Relaxed point defects in SrPbF4 (P4/mmm)

Each is one defect in a periodic cell, named by the atoms that it adds and removes. Nearby atoms may have rearranged, and its site needn't be the most stable one. Unless it was free, the lattice is the bulk crystal's, which may come from another functional.

Y in place of one Sr atom (F32Pb8Sr7Y, charge +1), loosely relaxed in r2SCAN+rVV10:
48
Lattice="0 8.2367 -5.8378 8.2367 0 -5.8378 -8.2367 0 -5.8378" pbc="T T T"
Pb -2.06 6.174 -14.577
Pb 2.061 6.171 -14.578
F -2.048 4.125 -13.12
F 2.05 4.121 -13.116
F -4.117 6.185 -13.116
F 0 6.159 -13.109
F 4.113 6.184 -13.119
F 2.076 8.235 -13.11
F -0.007 1.904 -13.001
F 6.331 8.231 -13.001
Sr 0.002 4.081 -11.677
Sr -4.154 8.234 -11.679
Sr 0 8.233 -11.679
F 0.014 1.905 -10.363
F -6.329 8.227 -10.36
F -2.047 4.121 -10.242
F 2.052 4.124 -10.239
F -4.112 6.187 -10.236
F 0.004 6.163 -10.246
F 4.121 6.188 -10.241
F -2.072 8.232 -10.248
Pb -2.057 6.172 -8.784
Pb 2.065 6.171 -8.782
Pb -2.061 2.057 -8.742
Pb 2.063 2.061 -8.74
F -2.073 0.005 -7.269
F -4.114 2.046 -7.283
F 4.115 2.045 -7.278
F 0.005 2.07 -7.272
F -2.049 4.113 -7.277
F 2.049 4.115 -7.282
F -6.33 0.007 -7.161
F 0.006 6.331 -7.159
Sr 4.158 0.001 -5.839
Sr -4.118 4.115 -5.837
Sr 4.119 4.115 -5.842
Sr 0.004 4.154 -5.841
F 6.334 0.007 -4.524
F -0.005 6.33 -4.523
F 2.075 0 -4.413
F -4.112 2.046 -4.406
F 4.119 2.049 -4.399
F -0.002 2.073 -4.41
F -2.045 4.115 -4.4
F 2.052 4.113 -4.404
Pb -2.063 2.058 -2.942
Pb 2.062 2.058 -2.943
Y 0.001 -0.001 -0.002

Y in place of one Sr atom (F32Pb8Sr7Y, charge -1), loosely relaxed in r2SCAN+rVV10:
48
Lattice="0 8.2367 -5.8378 8.2367 0 -5.8378 -8.2367 0 -5.8378" pbc="T T T"
F 0.05 6.106 -13.161
F -2.084 8.186 -13.228
F 2.117 8.215 -13.134
F -2.083 4.24 -12.995
F 4.144 6.135 -12.996
Sr -4.171 8.204 -11.77
Sr 0.016 8.207 -11.79
Sr -0.061 4.025 -11.679
Sr -4.103 4.091 -11.657
Y -0.032 0.044 -11.623
F -2.062 8.149 -10.569
F 6.334 7.742 -10.5
F 0.067 6.169 -10.36
F 0.064 1.883 -10.263
F -2.065 3.935 -10.281
F 2.026 4.07 -10.265
F -4.208 6.218 -10.305
F -8.029 6.275 -10.314
F 2.08 8.177 -10.282
F 3.984 6.148 -10.192
Pb 2.088 2.045 -8.759
Pb -2.091 2.073 -8.812
Pb 1.992 6.141 -8.822
Pb 6.149 6.043 -8.738
Pb -6.147 6.135 -8.749
Pb -2.134 6.513 -8.707
F -4.174 2.004 -7.318
F -0.001 2.04 -7.35
F 4.01 2.061 -7.274
F -2.083 3.855 -7.258
F -6.198 4.082 -7.294
F 2.014 4.126 -7.264
F 4.046 6.139 -7.319
F -7.998 1.855 -7.169
F 1.866 8.089 -7.166
F -0.231 6.389 -7.042
F 6.306 1.483 -6.075
Sr -0.038 4.109 -5.861
Sr 4.19 0.011 -5.828
Sr -4.117 4.042 -5.834
F -2.063 4.357 -4.58
F -6.328 0.044 -4.543
F 0.1 2.002 -4.528
F -4.175 1.958 -4.441
F 4.028 2.023 -4.403
F 2.041 4.089 -4.394
Pb 2.022 2.027 -3.009
Pb -2.088 1.662 -2.698

Y in place of one Sr atom (F32Pb8Sr7Y, atomic moments summing to 0.5 μB), loosely relaxed in r2SCAN+rVV10:
48
Lattice="0 8.2367 -5.8378 8.2367 0 -5.8378 -8.2367 0 -5.8378" pbc="T T T"
F -1.86 8.069 -16.028
F -2.088 8.182 -13.194
F 0.043 6.13 -13.145
F 4.122 6.144 -13.022
Sr 0.029 8.224 -11.769
Sr -0.037 4.071 -11.681
Sr -4.162 8.209 -11.747
Sr 4.16 8.227 -11.65
Y 0.035 0.015 -11.575
F -2.034 8.234 -10.564
F 1.955 0.062 -10.311
F -0.031 1.906 -10.275
F -2.078 3.959 -10.329
F 2.031 4.103 -10.263
F -4.149 6.17 -10.309
F 0 6.192 -10.303
F -8.09 6.292 -10.332
F 2.062 8.192 -10.259
F 4.045 6.173 -10.199
Pb -2.094 2.086 -8.755
Pb 1.998 6.161 -8.81
Pb -2.172 6.427 -8.774
Pb 2.048 2.067 -8.732
Pb 6.167 6.085 -8.719
Pb -6.145 6.157 -8.734
F 2.108 0.008 -7.28
F -4.197 2.018 -7.282
F 0.004 2.068 -7.301
F 4.057 2.068 -7.283
F -6.187 4.123 -7.314
F 1.996 4.142 -7.26
F 6.171 4.06 -7.258
F 4.088 6.141 -7.321
F -2.094 4.01 -7.246
F -7.975 1.906 -7.065
F -0.269 6.435 -7.082
F 1.885 8.063 -7.117
F 6.37 0.515 -6.717
Sr 4.114 4.091 -5.853
Sr -4.128 4.08 -5.838
Sr -0.054 4.144 -5.85
F 0.023 2.037 -4.459
F -2.082 4.171 -4.465
F -4.122 2.022 -4.423
F 4.085 2.018 -4.418
F 2.037 4.094 -4.392
Pb 2.014 2.054 -2.965
Pb -2.158 1.806 -2.935
